Relaxed point defects in Ag2ZnSnS2Se2 (P1)

Each is one defect in a periodic cell, named by the atoms that it adds and removes. Nearby atoms may have rearranged, and its site needn't be the most stable one. Unless it was free, the lattice is the bulk crystal's, which may come from another functional.

One S vacancy (Ag12S11Se12Sn6Zn6, charge +2), relaxed in r2SCAN+rVV10:
47
Lattice="8.864 2.9869 5.4979 8.896 -2.962 -5.5629 0.0168 11.8228 0.041" pbc="T T T"
S 10.521 -1.465 -4.155
S 10.44 4.563 -4.1
Se 7.324 7.527 -4.147
Se 7.442 1.477 -3.998
Zn 11.375 2.743 -3.245
Ag 8.698 5.803 -2.752
Ag 8.967 -0.192 -2.66
Zn 6.002 2.973 -2.717
Zn 5.947 8.958 -2.741
Zn 11.813 8.96 -2.746
Se 4.42 7.46 -1.555
Se 4.494 1.514 -1.493
Se 10.333 7.469 -1.515
Se 10.432 1.574 -1.391
S 7.302 4.318 -1.355
S 7.334 10.208 -1.367
S 13.269 10.18 -1.43
Sn 2.967 2.922 -0.053
Sn 14.776 3.125 -0.06
Sn 2.919 8.862 -0.06
Sn 14.816 8.899 -0.067
Ag 0.173 0.045 -0.022
Sn 8.813 3 0.002
Ag 5.995 6.051 -0.021
Sn 8.834 8.856 -0.008
Ag 0.184 5.879 0.099
Ag 6.08 11.847 0.111
Ag 12.089 11.823 0.079
Ag 11.72 6.35 0.353
S 13.525 1.539 1.341
S 7.53 1.527 1.441
Se 4.322 4.536 1.399
Se 10.337 4.463 1.431
S 7.59 7.305 1.426
S 13.627 7.364 1.397
Se 4.253 10.416 1.434
Se 10.273 10.402 1.402
Ag 6.173 9.07 2.378
Ag 11.805 8.612 2.614
Ag 11.865 2.716 2.727
Zn 8.877 11.915 2.736
Ag 5.838 2.868 2.789
Zn 8.916 5.942 2.795
Se 7.389 4.559 4.098
S 10.317 7.261 4.107
Se 7.505 10.434 4.123
S 10.278 13.187 4.083

One S vacancy (Ag12S11Se12Sn6Zn6, charge -2), loosely relaxed in r2SCAN+rVV10:
47
Lattice="8.864 2.9869 5.4979 8.896 -2.962 -5.5629 0.0168 11.8228 0.041" pbc="T T T"
Ag 9.661 -2.459 -5.062
S 10.547 4.435 -4.152
Se 7.711 7.782 -4.198
Se 7.413 1.338 -4.008
Ag 9.442 -0.612 -3.046
Zn 11.885 2.963 -2.898
Zn 11.33 9.049 -2.861
Ag 8.774 5.799 -2.843
Zn 6.185 9.003 -2.774
Zn 5.89 2.891 -2.739
S 12.92 10.231 -1.674
Se 10.337 1.545 -1.585
S 13.315 4.195 -1.487
S 7.34 4.251 -1.473
Se 4.53 7.592 -1.536
Se 4.413 1.524 -1.385
S 7.499 10.333 -1.353
Se 10.342 7.404 -1.311
Ag 11.982 0.08 -0.056
Sn 8.824 2.929 -0.057
Sn 14.845 2.917 -0.072
Ag 6.012 5.928 -0.079
Sn 2.511 2.732 0.05
Ag 12.093 5.862 -0.032
Sn 2.957 8.91 -0.001
Sn 8.848 8.904 0.092
Sn 14.614 9.188 0.053
Ag 6.051 11.834 0.095
Se 4.198 4.415 1.22
S 13.534 1.452 1.369
Se 10.238 4.484 1.366
S 13.527 7.283 1.409
S 7.449 7.406 1.418
S 7.536 1.519 1.45
Se 4.166 10.526 1.532
Se 10.28 10.464 1.511
Ag 5.723 2.836 2.716
Ag 11.832 2.79 2.695
Zn 8.815 6.029 2.734
Ag 11.913 8.687 2.693
Ag 5.828 8.845 2.789
Zn 8.838 11.952 2.885
S 10.226 7.339 4
Se 7.523 4.434 4.098
Se 7.299 10.579 4.142
S 10.279 13.275 4.214
Ag 8.872 8.937 5.501

One S vacancy (Ag12S11Se12Sn6Zn6, charge -1, atomic moments summing to 0.7 μB), loosely relaxed in r2SCAN+rVV10:
47
Lattice="8.864 2.9869 5.4979 8.896 -2.962 -5.5629 0.0168 11.8228 0.041" pbc="T T T"
Ag 8.973 2.959 -5.497
Ag 9.574 -2.507 -5.129
Se 7.397 7.578 -4.216
S 10.565 4.435 -4.11
Se 7.432 1.349 -3.985
Ag 9.516 -0.685 -3.071
Ag 8.783 5.768 -2.853
Zn 5.954 2.94 -2.76
Zn 11.919 2.975 -2.84
Zn 11.404 9.093 -2.835
Zn 6.016 8.983 -2.749
Se 10.331 1.536 -1.605
Se 4.392 1.607 -1.459
Se 4.462 7.56 -1.476
S 13.133 10.184 -1.521
S 7.478 10.292 -1.453
S 7.335 4.277 -1.434
S 13.304 4.25 -1.427
Se 10.316 7.432 -1.378
Ag 6.024 0.047 -0.085
Ag 11.964 0.089 -0.083
Sn 8.843 2.935 -0.066
Sn 14.733 8.991 -0.08
Sn 14.832 2.949 -0.035
Ag 5.985 5.914 -0.019
Ag 12.049 5.974 -0.007
Sn 2.935 8.932 0.042
Sn 2.549 2.745 0.086
Sn 8.811 8.908 0.055
Se 4.234 4.399 1.307
S 7.53 1.495 1.4
S 13.476 1.484 1.37
Se 10.246 4.504 1.365
S 7.448 7.418 1.422
S 13.575 7.411 1.394
Se 10.275 10.451 1.47
Se 4.198 10.585 1.498
Ag 11.789 2.803 2.734
Zn 8.819 6.03 2.732
Ag 11.857 8.673 2.722
Ag 5.785 8.836 2.739
Ag 5.832 2.867 2.752
Zn 8.88 11.996 2.82
S 10.229 7.325 4.026
Se 7.401 10.496 4.079
Se 7.536 4.46 4.152
S 10.24 13.285 4.254

One Se vacancy (Ag12S12Se11Sn6Zn6, charge +2), relaxed in r2SCAN+rVV10:
47
Lattice="8.864 2.9869 5.4979 8.896 -2.962 -5.5629 0.0168 11.8228 0.041" pbc="T T T"
Se 7.284 1.581 -4.168
Se 7.347 7.534 -4.154
S 10.5 4.439 -4.145
S 10.497 -1.43 -3.957
Ag 8.756 -0.035 -2.796
Zn 5.894 3.072 -2.847
Ag 8.732 5.75 -2.793
Zn 5.88 8.902 -2.751
Zn 11.826 8.859 -2.727
Zn 11.577 3.445 -2.436
Se 10.432 1.576 -1.498
Se 4.395 7.408 -1.477
Se 10.36 7.405 -1.462
S 7.395 10.148 -1.479
S 7.326 4.203 -1.394
S 13.356 4.359 -1.437
S 13.22 10.18 -1.404
Se 4.71 1.589 -1.274
Sn 2.376 2.135 -0.568
Ag 6.399 6.202 -0.389
Ag 0.17 0.176 -0.059
Ag 12.053 0.085 -0.01
Sn 8.873 2.943 0.002
Sn 14.718 2.945 0.011
Ag 0.195 5.883 0.007
Ag 12.053 6 -0.013
Sn 2.956 8.882 0.022
Sn 8.904 8.915 -0.035
Sn 14.803 8.911 -0.035
Ag 6.275 11.678 0.104
S 7.584 1.465 1.418
Se 10.249 4.57 1.394
S 7.486 7.528 1.38
S 13.474 7.484 1.425
Se 10.315 10.443 1.414
Se 4.336 10.472 1.417
S 13.389 1.561 1.491
Zn 8.753 6.104 2.608
Ag 11.673 8.633 2.74
Ag 5.874 8.865 2.767
Zn 8.927 11.906 2.786
Ag 11.831 3.046 2.915
Ag 6.077 2.589 3.022
Se 7.339 4.596 3.981
S 10.241 7.138 4.088
Se 7.465 10.462 4.097
S 10.32 13.195 4.139

One Se vacancy (Ag12S12Se11Sn6Zn6, charge -2), loosely relaxed in r2SCAN+rVV10:
47
Lattice="8.864 2.9869 5.4979 8.896 -2.962 -5.5629 0.0168 11.8228 0.041" pbc="T T T"
S 10.604 -1.59 -4.347
Se 7.421 1.516 -4.078
Se 7.323 7.462 -4.134
S 10.527 4.574 -3.982
Ag 9.158 -0.115 -2.827
Zn 5.802 2.888 -2.771
Zn 11.787 8.944 -2.812
Zn 5.959 8.914 -2.696
Ag 8.555 5.693 -2.58
Se 11.495 1.238 -2.389
Zn 11.864 3.514 -2.447
Se 4.346 1.322 -1.672
Se 10.312 7.459 -1.479
S 13.199 10.12 -1.356
S 7.417 10.286 -1.444
S 7.185 4.044 -1.335
Se 4.493 7.435 -1.328
S 13.394 4.553 -1.183
Sn 8.842 2.4 -0.181
Ag 6.106 0.199 -0.075
Ag 6.46 6.011 -0.112
Ag 11.792 0.229 -0.031
Sn 14.829 2.964 0.018
Sn 14.712 8.841 0.014
Sn 2.914 8.933 0.036
Sn 8.858 8.948 -0.022
Sn 3.396 3.008 0.141
Ag 0.522 5.77 0.15
Ag 11.802 6.056 0.249
Se 9.997 4.417 1.226
S 13.507 1.438 1.384
Se 4.381 10.447 1.429
Se 10.149 10.597 1.438
S 7.603 7.491 1.486
S 13.421 7.47 1.538
S 7.214 1.615 1.668
Ag 11.554 2.741 2.429
Ag 5.169 3.227 2.511
Zn 8.953 5.974 2.783
Ag 5.949 8.881 2.803
Ag 11.604 8.874 2.809
Zn 8.558 11.957 2.848
Se 7.191 4.55 3.845
S 10.434 7.099 4.137
S 10.244 13.105 4.075
Se 7.517 10.348 4.338
Ag 8.921 3.114 5.305

One Se vacancy (Ag12S12Se11Sn6Zn6, charge +1, atomic moments summing to 0.7 μB), loosely relaxed in r2SCAN+rVV10:
47
Lattice="8.864 2.9869 5.4979 8.896 -2.962 -5.5629 0.0168 11.8228 0.041" pbc="T T T"
Se 7.284 1.601 -4.18
S 10.506 4.453 -4.142
Se 7.324 7.476 -4.098
S 10.486 -1.425 -3.902
Ag 8.731 -0.039 -2.821
Zn 5.861 3.017 -2.806
Ag 8.781 5.744 -2.749
Zn 5.894 8.913 -2.723
Zn 11.79 8.902 -2.725
Zn 11.559 3.479 -2.405
Se 10.415 1.598 -1.505
Se 4.394 7.428 -1.473
S 7.339 4.192 -1.414
S 13.37 4.362 -1.445
Se 10.379 7.415 -1.421
S 7.37 10.169 -1.442
S 13.241 10.168 -1.388
Se 4.669 1.618 -1.27
Sn 2.172 1.999 -0.691
Ag 6.447 6.234 -0.436
Ag 12.047 0.098 -0.051
Ag 0.097 0.118 0.048
Sn 8.86 2.954 0.013
Sn 14.761 2.95 -0.012
Ag 0.204 5.896 -0.002
Ag 12.046 5.953 0.006
Sn 2.963 8.899 0.026
Sn 8.901 8.936 -0.027
Sn 14.805 8.882 -0.025
Ag 6.201 11.742 0.071
S 7.595 1.448 1.415
S 13.446 1.522 1.433
Se 10.226 4.568 1.397
S 13.485 7.449 1.416
S 7.49 7.519 1.369
Se 4.325 10.476 1.448
Se 10.326 10.466 1.393
Zn 8.799 6.171 2.655
Ag 11.715 8.658 2.694
Ag 5.889 8.866 2.743
Ag 11.898 2.958 2.814
Zn 8.946 11.916 2.791
Ag 6.132 2.537 3.066
Se 7.355 4.61 3.964
S 10.268 7.23 4.078
Se 7.477 10.466 4.092
S 10.324 13.207 4.145

One Ag vacancy (Ag11S12Se12Sn6Zn6, charge -1), loosely relaxed in r2SCAN+rVV10:
47
Lattice="8.864 2.9869 5.4979 8.896 -2.962 -5.5629 0.0168 11.8228 0.041" pbc="T T T"
S 10.525 -1.514 -4.169
Se 7.341 1.527 -4.135
S 10.588 4.438 -4.095
Se 7.346 7.466 -4.135
Ag 8.837 -0.227 -2.799
Zn 5.937 3.016 -2.763
Zn 11.916 2.985 -2.84
Ag 8.808 5.698 -2.808
Zn 5.949 8.925 -2.747
Zn 11.894 8.997 -2.731
Se 4.427 1.576 -1.482
Se 10.361 1.587 -1.512
Se 10.351 7.513 -1.523
S 13.374 10.29 -1.53
S 7.328 4.277 -1.376
S 13.234 4.295 -1.405
Se 4.462 7.461 -1.444
S 7.311 10.207 -1.335
Ag 12.06 0.068 -0.113
Sn 14.798 2.962 -0.094
Sn 14.748 8.947 -0.087
Ag 6.129 0.199 0.039
Sn 8.834 2.941 0.019
Ag 0.168 6.009 0.02
Ag 11.994 6.056 -0.043
Sn 2.951 8.901 0.018
Sn 8.854 8.888 0.01
Sn 2.966 2.999 0.059
Ag 5.981 5.904 0.111
S 13.5 1.514 1.393
Se 10.29 4.542 1.377
S 7.589 7.381 1.439
S 13.52 7.44 1.404
Se 4.374 10.453 1.428
Se 10.281 10.468 1.403
S 7.49 1.649 1.55
Se 4.444 4.329 1.603
Ag 11.749 2.778 2.711
Ag 5.851 8.681 2.739
Ag 11.759 8.696 2.727
Zn 8.835 11.966 2.725
Zn 8.854 5.934 2.814
Se 7.209 4.474 3.862
Se 7.398 10.462 4.045
S 10.274 7.239 4.142
S 10.262 13.17 4.16
Ag 8.907 3.181 5.373

One Zn vacancy (Ag12S12Se12Sn6Zn5, charge -2), loosely relaxed in r2SCAN+rVV10:
47
Lattice="8.864 2.9869 5.4979 8.896 -2.962 -5.5629 0.0168 11.8228 0.041" pbc="T T T"
S 10.544 -1.488 -4.133
Se 7.404 1.535 -4.083
Se 7.342 7.433 -4.081
S 10.677 4.4 -4.047
Ag 8.882 5.625 -2.874
Zn 5.979 3.037 -2.77
Zn 11.874 8.946 -2.764
Zn 5.923 8.932 -2.737
Ag 8.97 -0.136 -2.609
Se 10.424 1.802 -1.643
Se 4.431 1.577 -1.53
S 13.204 4.112 -1.479
Se 10.386 7.459 -1.479
S 7.303 4.323 -1.357
Se 4.465 7.5 -1.412
S 7.368 10.18 -1.375
S 13.259 10.245 -1.389
Ag 11.858 0.231 -0.152
Sn 8.859 2.919 -0.079
Sn 14.777 3.065 -0.058
Ag 12.132 5.911 -0.117
Ag 0.15 0.064 -0.004
Ag 6.065 0.109 -0.049
Sn 2.99 2.998 0.045
Sn 8.866 8.85 0.014
Sn 14.764 8.913 -0.031
Ag 0.239 6.06 0.064
Sn 2.861 8.865 0.052
Ag 5.921 5.834 0.175
Se 10.245 4.545 1.334
S 7.53 1.521 1.443
S 13.524 1.49 1.359
S 7.542 7.403 1.447
S 13.486 7.418 1.408
Se 4.366 10.429 1.418
Se 10.285 10.448 1.408
Se 4.071 4.621 1.59
Ag 11.769 2.802 2.599
Ag 5.748 2.919 2.58
Zn 8.866 5.971 2.758
Ag 5.761 8.627 2.85
Ag 11.778 8.717 2.789
Zn 8.856 11.916 2.775
Se 7.381 4.533 4.055
S 10.268 7.228 4.134
Se 7.372 10.441 4.056
S 10.291 13.201 4.086

One Zn vacancy (Ag12S12Se12Sn6Zn5, charge -1, atomic moments summing to 0.7 μB), relaxed in r2SCAN+rVV10:
47
Lattice="8.864 2.9869 5.4979 8.896 -2.962 -5.5629 0.0168 11.8228 0.041" pbc="T T T"
S 10.533 -1.473 -4.138
Se 7.383 1.535 -4.092
Se 7.352 7.426 -4.082
S 10.659 4.376 -4.043
Zn 5.96 3.037 -2.772
Ag 8.89 5.622 -2.843
Zn 11.851 8.951 -2.76
Ag 8.941 -0.141 -2.661
Zn 5.945 8.939 -2.733
Se 10.429 1.754 -1.63
Se 4.427 1.578 -1.511
S 13.196 4.123 -1.513
Se 10.38 7.458 -1.472
S 7.304 4.314 -1.356
Se 4.487 7.482 -1.413
S 7.363 10.198 -1.356
S 13.274 10.265 -1.433
Ag 11.872 0.197 -0.133
Sn 8.875 2.94 -0.066
Sn 14.754 3.057 -0.069
Ag 12.124 5.892 -0.119
Ag 0.142 0.055 -0.001
Ag 6.046 0.109 -0.023
Sn 2.984 3.011 0.04
Sn 8.853 8.847 0.021
Sn 14.761 8.922 -0.043
Ag 0.214 6.057 0.067
Sn 2.876 8.838 0.051
Ag 5.917 5.822 0.172
Se 10.264 4.551 1.346
S 7.548 1.512 1.442
S 13.516 1.484 1.361
S 13.483 7.417 1.388
Se 4.346 10.427 1.424
Se 10.292 10.444 1.399
S 7.525 7.398 1.457
Se 4.074 4.631 1.612
Ag 11.768 2.795 2.609
Ag 5.786 2.934 2.553
Zn 8.876 5.992 2.759
Ag 5.762 8.673 2.848
Ag 11.785 8.728 2.768
Zn 8.884 11.915 2.78
Se 7.39 4.54 4.051
S 10.277 7.256 4.136
Se 7.387 10.442 4.055
S 10.304 13.196 4.107

One Sn vacancy (Ag12S12Se12Sn5Zn6, charge -4), relaxed in r2SCAN+rVV10:
47
Lattice="8.864 2.9869 5.4979 8.896 -2.962 -5.5629 0.0168 11.8228 0.041" pbc="T T T"
S 10.692 -1.378 -4.155
Se 7.354 7.512 -4.168
Se 7.39 1.539 -4.119
S 10.579 4.457 -4.095
Ag 8.892 -0.357 -2.881
Zn 12.047 2.972 -2.897
Ag 8.816 5.75 -2.817
Zn 11.689 8.966 -2.814
Zn 5.925 8.93 -2.746
Zn 5.886 2.823 -2.633
Se 10.338 1.634 -1.58
Se 4.433 7.454 -1.5
S 13.283 10.153 -1.457
S 7.347 4.278 -1.418
S 13.262 4.304 -1.358
Se 10.39 7.411 -1.381
Se 4.267 1.839 -1.286
S 7.277 10.215 -1.332
Ag 12.006 0.128 -0.179
Ag 5.938 0.258 -0.222
Ag 0.338 5.891 -0.101
Sn 8.867 2.986 -0.012
Sn 14.828 2.983 -0.031
Sn 2.952 8.882 0.005
Sn 8.827 8.886 -0.008
Sn 14.757 8.888 -0.019
Ag 0.28 0.254 0.065
Ag 5.904 5.763 0.183
Ag 11.991 5.926 0.165
Se 4.054 4.366 1.209
S 7.485 7.367 1.334
S 7.536 1.498 1.421
S 13.469 1.507 1.373
Se 4.348 10.426 1.449
Se 10.29 10.462 1.367
Se 10.213 4.476 1.529
S 13.562 7.416 1.477
Ag 5.693 2.949 2.565
Zn 8.863 6.183 2.828
Ag 11.671 8.575 2.767
Ag 5.872 8.706 2.757
Zn 8.886 11.939 2.762
Ag 11.99 2.939 2.91
Se 7.362 4.535 4.002
Se 7.449 10.452 4.098
S 10.307 13.203 4.127
S 10.334 7.114 4.167

One Sn vacancy (Ag12S12Se12Sn5Zn6, charge -3, atomic moments summing to 0.7 μB), relaxed in r2SCAN+rVV10:
47
Lattice="8.864 2.9869 5.4979 8.896 -2.962 -5.5629 0.0168 11.8228 0.041" pbc="T T T"
S 10.667 -1.381 -4.176
Se 7.366 7.503 -4.159
Se 7.368 1.544 -4.101
S 10.57 4.451 -4.077
Ag 8.903 -0.332 -2.878
Zn 12.029 2.956 -2.886
Ag 8.811 5.745 -2.789
Zn 11.736 9.006 -2.811
Zn 5.929 8.908 -2.732
Zn 5.87 2.859 -2.624
Se 10.333 1.628 -1.567
Se 4.444 7.434 -1.454
S 13.319 10.18 -1.469
S 7.32 4.296 -1.385
S 13.257 4.296 -1.37
Se 10.402 7.442 -1.412
S 7.3 10.218 -1.353
Se 4.237 1.856 -1.285
Ag 12.011 0.114 -0.176
Ag 5.878 0.206 -0.248
Ag 0.279 0.22 0.03
Sn 8.858 2.987 -0.01
Sn 14.812 2.983 -0.023
Ag 0.307 5.902 -0.049
Sn 2.93 8.878 0.01
Sn 8.841 8.887 -0.013
Sn 14.778 8.885 -0.026
Ag 11.986 5.944 0.135
Ag 5.873 5.766 0.232
Se 4.024 4.312 1.229
S 7.516 7.361 1.345
S 7.507 1.479 1.382
S 13.474 1.488 1.384
Se 4.343 10.427 1.442
Se 10.295 10.465 1.368
Se 10.24 4.464 1.521
S 13.552 7.424 1.465
Ag 5.748 2.971 2.56
Ag 11.677 8.592 2.747
Ag 5.864 8.693 2.739
Zn 8.872 11.942 2.745
Zn 8.913 6.161 2.816
Ag 12.016 2.935 2.902
Se 7.384 4.56 4.009
Se 7.448 10.439 4.078
S 10.308 13.199 4.107
S 10.34 7.162 4.179

One interstitial S atom (Ag12S13Se12Sn6Zn6, charge -2), relaxed in r2SCAN+rVV10:
49
Lattice="8.864 2.9869 5.4979 8.896 -2.962 -5.5629 0.0168 11.8228 0.041" pbc="T T T"
Ag 9.004 -2.672 -5.4
Se 7.575 1.789 -4.429
S 10.705 4.526 -4.033
Se 7.4 7.464 -4.046
S 10.35 -1.374 -3.74
Zn 6.424 3.23 -2.875
Ag 8.522 0.043 -2.751
Zn 11.934 2.924 -2.833
Ag 9.157 6.016 -2.772
Zn 5.867 8.928 -2.797
Se 4.731 0.292 -2.599
Zn 11.735 9.022 -2.632
Se 10.279 1.669 -1.504
S 13.414 10.221 -1.524
S 13.245 4.224 -1.391
S 7.611 4.577 -1.399
Se 4.495 7.478 -1.396
S 7.251 10.175 -1.357
S 5.337 2.019 -1.275
Se 10.572 7.488 -1.143
Sn 2.695 2.464 -0.317
Ag 11.764 11.669 -0.286
Ag 0.484 6.306 -0.175
Sn 8.768 8.865 0.003
Sn 3.037 8.954 0.04
Sn 14.833 8.961 -0.028
Sn 8.925 3.135 0.05
Ag 5.944 5.71 0.14
Ag 12.254 5.83 0.243
Sn 14.658 3.067 0.264
Ag 6.332 11.926 0.271
S 13.422 1.097 1.057
Se 4.055 4.328 1.224
S 7.334 7.481 1.393
Se 10.203 10.427 1.424
Se 4.319 10.634 1.447
Se 10.156 4.798 1.504
S 13.647 7.487 1.493
S 7.655 1.724 1.587
Ag 5.833 3.175 2.696
Ag 11.851 8.76 2.741
Ag 5.674 8.799 2.796
Zn 8.875 11.944 2.774
Zn 8.673 6.289 2.853
Ag 11.024 3.309 3.432
S 10.261 7.381 4.045
Se 7.373 10.473 4.02
Se 7.348 4.73 4.175
S 10.102 13.073 4.386

One interstitial S atom (Ag12S13Se12Sn6Zn6, charge -1, atomic moments summing to 0.7 μB), loosely relaxed in r2SCAN+rVV10:
49
Lattice="8.864 2.9869 5.4979 8.896 -2.962 -5.5629 0.0168 11.8228 0.041" pbc="T T T"
Ag 8.998 -2.691 -5.483
Se 7.514 1.746 -4.293
Se 7.416 7.468 -4.053
S 10.689 4.501 -4.041
S 10.441 -1.409 -3.893
Ag 8.646 -0.043 -2.771
Zn 11.906 2.95 -2.801
Zn 6.292 3.223 -2.8
Ag 9.103 5.942 -2.773
Zn 5.92 8.927 -2.781
Zn 11.81 9.008 -2.671
Se 4.679 0.25 -2.626
Se 10.303 1.65 -1.492
S 13.39 10.238 -1.47
S 13.233 4.249 -1.383
S 7.58 4.521 -1.375
Se 4.5 7.496 -1.415
S 7.308 10.191 -1.372
S 5.128 2.028 -1.194
Se 10.551 7.501 -1.24
Sn 2.776 2.72 -0.235
Ag 11.801 11.722 -0.21
Ag 0.371 6.249 -0.086
Sn 3.024 8.939 0.035
Sn 8.813 8.884 0.004
Sn 14.845 8.957 -0.014
Sn 8.938 3.104 0.056
Ag 6.006 5.824 0.097
Ag 6.286 0.107 0.162
Sn 14.688 3.071 0.197
Ag 12.222 5.897 0.195
S 13.468 1.15 1.112
Se 4.152 4.417 1.272
S 7.384 7.512 1.404
Se 10.219 10.444 1.44
Se 4.345 10.595 1.42
Se 10.187 4.767 1.491
S 13.62 7.497 1.5
S 7.638 1.684 1.551
Ag 5.843 3.086 2.72
Ag 11.837 8.787 2.739
Zn 8.696 6.244 2.804
Ag 5.678 8.778 2.79
Zn 8.844 11.926 2.776
Ag 10.981 3.272 3.435
S 10.239 7.404 4.042
Se 7.351 10.453 4.025
Se 7.347 4.73 4.132
S 10.079 13.044 4.393

One interstitial Se atom (Ag12S12Se13Sn6Zn6, charge -2), relaxed in r2SCAN+rVV10:
49
Lattice="8.864 2.9869 5.4979 8.896 -2.962 -5.5629 0.0168 11.8228 0.041" pbc="T T T"
Se 7.396 7.455 -4.223
Se 7.384 1.546 -4.117
S 10.599 4.445 -4.097
S 10.488 -1.642 -3.874
Ag 8.855 5.765 -2.808
Zn 5.884 8.779 -2.819
Zn 11.992 3.18 -2.669
Zn 11.829 8.774 -2.675
Ag 8.779 -0.186 -2.616
Zn 5.931 2.798 -2.624
Se 2.865 3.292 -1.742
Se 4.321 7.361 -1.592
Se 10.376 1.699 -1.484
S 7.369 4.24 -1.455
S 7.282 9.992 -1.452
S 13.353 10.016 -1.419
S 13.317 4.425 -1.257
Se 10.41 7.31 -1.301
Se 4.628 1.452 -1.179
Ag 12.211 0.138 -0.387
Ag 5.584 5.484 -0.189
Ag 0.384 5.839 -0.055
Ag 0.352 0.095 -0.047
Sn 14.79 2.985 0.037
Sn 8.753 8.719 0.032
Sn 2.96 8.843 -0.031
Sn 14.903 8.752 -0.049
Sn 8.796 2.975 0.057
Ag 6.318 11.66 0.097
Ag 11.919 5.843 0.342
Sn 1.973 3.631 0.673
Se 10.075 10.731 0.895
S 7.161 7.193 1.046
S 13.462 1.434 1.348
S 7.484 1.496 1.49
S 13.625 7.385 1.464
Se 4.36 10.347 1.456
Se 4.285 4.409 1.745
Se 10.135 4.402 1.656
Ag 11.881 9.16 1.921
Zn 8.6 6.164 2.546
Ag 5.951 8.632 2.71
Zn 8.911 11.88 2.705
Ag 12.035 2.855 2.917
Ag 5.966 2.836 2.98
S 9.932 7.882 3.172
Se 7.528 10.355 4.009
Se 7.507 4.653 4.127
S 10.33 13.132 4.069

One interstitial Se atom (Ag12S12Se13Sn6Zn6, charge -1, atomic moments summing to 0.7 μB), relaxed in r2SCAN+rVV10:
49
Lattice="8.864 2.9869 5.4979 8.896 -2.962 -5.5629 0.0168 11.8228 0.041" pbc="T T T"
Se 7.387 7.44 -4.178
Se 7.452 1.512 -4.11
S 10.583 4.415 -4.078
S 10.476 -1.611 -3.933
Ag 8.827 5.702 -2.793
Zn 5.893 8.82 -2.821
Zn 5.992 2.855 -2.698
Zn 11.825 8.811 -2.668
Ag 8.836 -0.202 -2.596
Zn 11.967 3.203 -2.616
Se 2.929 3.154 -1.726
Se 4.328 7.4 -1.592
Se 10.384 1.696 -1.468
Se 4.666 1.339 -1.42
S 7.331 4.248 -1.405
Se 10.37 7.348 -1.365
S 13.358 10.036 -1.438
S 7.245 10.071 -1.443
S 13.333 4.458 -1.262
Ag 12.183 0.096 -0.327
Ag 5.61 5.609 -0.152
Ag 0.257 0.083 -0.046
Sn 14.812 3.007 0.006
Ag 0.42 5.729 0.03
Sn 2.935 8.834 -0.016
Sn 8.729 8.769 -0.037
Sn 14.891 8.769 -0.045
Sn 8.798 2.968 0.054
Ag 6.233 11.708 0.149
Ag 11.887 5.903 0.265
Sn 2.134 3.568 0.65
Se 10.08 10.685 0.953
S 7.199 7.256 1.076
S 13.494 1.436 1.301
S 13.612 7.38 1.444
S 7.504 1.479 1.497
Se 4.322 10.362 1.463
Se 10.138 4.439 1.599
Se 4.306 4.453 1.765
Ag 11.848 9.097 2.001
Zn 8.631 6.195 2.55
Ag 5.964 8.705 2.714
Zn 8.889 11.845 2.748
Ag 11.911 2.73 2.779
Ag 5.983 2.822 2.952
S 9.935 7.881 3.299
Se 7.486 4.658 4.075
Se 7.557 10.319 4.104
S 10.295 13.127 4.095

One interstitial Ag atom (Ag13S12Se12Sn6Zn6, charge +1), loosely relaxed in r2SCAN+rVV10:
49
Lattice="8.864 2.9869 5.4979 8.896 -2.962 -5.5629 0.0168 11.8228 0.041" pbc="T T T"
Se 7.282 1.563 -4.203
S 10.522 -1.437 -4.073
S 10.471 4.461 -4.083
Se 7.375 7.527 -4.069
Ag 8.679 -0.219 -2.856
Zn 11.676 2.932 -2.859
Zn 5.906 2.98 -2.751
Ag 8.767 5.714 -2.748
Zn 5.863 8.895 -2.732
Zn 11.827 8.953 -2.737
S 13.306 4.036 -1.58
Se 10.236 1.522 -1.538
Se 4.367 1.553 -1.541
Se 10.273 7.527 -1.472
S 7.263 4.275 -1.392
Se 4.408 7.454 -1.419
S 7.177 10.247 -1.384
S 13.212 10.225 -1.377
Ag 13.27 5.987 -0.248
Ag 11.939 0.154 -0.097
Ag 0.224 0.094 0.026
Ag 5.976 0.151 0.005
Sn 2.898 2.947 -0.014
Sn 14.8 2.853 -0.048
Sn 8.788 2.967 -0.044
Ag 0.164 6.01 -0.022
Ag 6.081 5.999 0.018
Sn 2.894 8.877 0.047
Sn 8.712 8.96 -0.044
Sn 14.823 9.034 -0.03
Ag 10.992 6.883 0.965
Se 10.204 10.493 1.337
S 7.506 1.52 1.427
S 13.443 1.465 1.394
Se 10.237 4.425 1.45
Se 4.293 4.529 1.366
S 7.518 7.441 1.455
S 13.53 7.6 1.524
Se 4.309 10.44 1.454
Ag 5.748 2.799 2.7
Zn 8.767 5.942 2.743
Ag 11.753 2.686 2.754
Ag 5.807 8.744 2.789
Zn 8.831 11.93 2.752
Ag 11.552 8.879 2.864
Se 7.392 4.419 4.034
S 10.194 7.209 4.111
Se 7.354 10.485 4.062
S 10.229 13.139 4.164

One interstitial Zn atom (Ag12S12Se12Sn6Zn7, charge +2), relaxed in r2SCAN+rVV10:
49
Lattice="8.864 2.9869 5.4979 8.896 -2.962 -5.5629 0.0168 11.8228 0.041" pbc="T T T"
S 10.551 -1.465 -4.097
Se 7.31 1.548 -4.148
S 10.547 4.4 -4.1
Se 7.361 7.474 -4.084
Ag 8.783 -0.189 -2.902
Zn 11.934 3.015 -2.903
Zn 5.893 2.987 -2.776
Ag 8.799 5.657 -2.819
Zn 5.899 8.923 -2.8
Zn 11.848 8.936 -2.752
Se 4.383 1.555 -1.516
Se 10.376 7.395 -1.542
Se 4.426 7.51 -1.486
Se 10.309 1.605 -1.437
S 13.178 4.211 -1.37
S 7.252 4.313 -1.408
S 13.243 10.173 -1.377
S 7.387 10.134 -1.26
Zn 8.753 0.004 -0.195
Sn 14.779 2.947 -0.06
Ag 0.17 0.094 0.04
Ag 5.905 0.123 0.026
Ag 12.128 0.123 -0.046
Sn 2.906 2.974 -0.011
Sn 8.868 3.216 -0.017
Ag 0.114 6.031 0.012
Ag 6.016 6.032 -0.023
Ag 12.06 6.048 -0.049
Sn 8.865 8.623 0.044
Sn 2.936 8.875 0.049
Sn 14.791 8.909 0.006
S 7.675 1.485 1.347
Se 10.212 10.432 1.339
Se 4.398 4.457 1.398
Se 10.336 4.612 1.437
S 13.495 7.431 1.426
S 13.479 1.558 1.452
S 7.506 7.322 1.527
Se 4.353 10.394 1.495
Ag 11.692 2.769 2.727
Ag 5.819 2.733 2.778
Zn 8.866 5.968 2.832
Ag 5.763 8.602 2.804
Ag 11.841 8.641 2.838
Zn 8.877 11.864 2.95
Se 7.38 4.469 4.032
Se 7.314 10.419 4.037
S 10.237 7.293 4.149
S 10.265 13.173 4.192
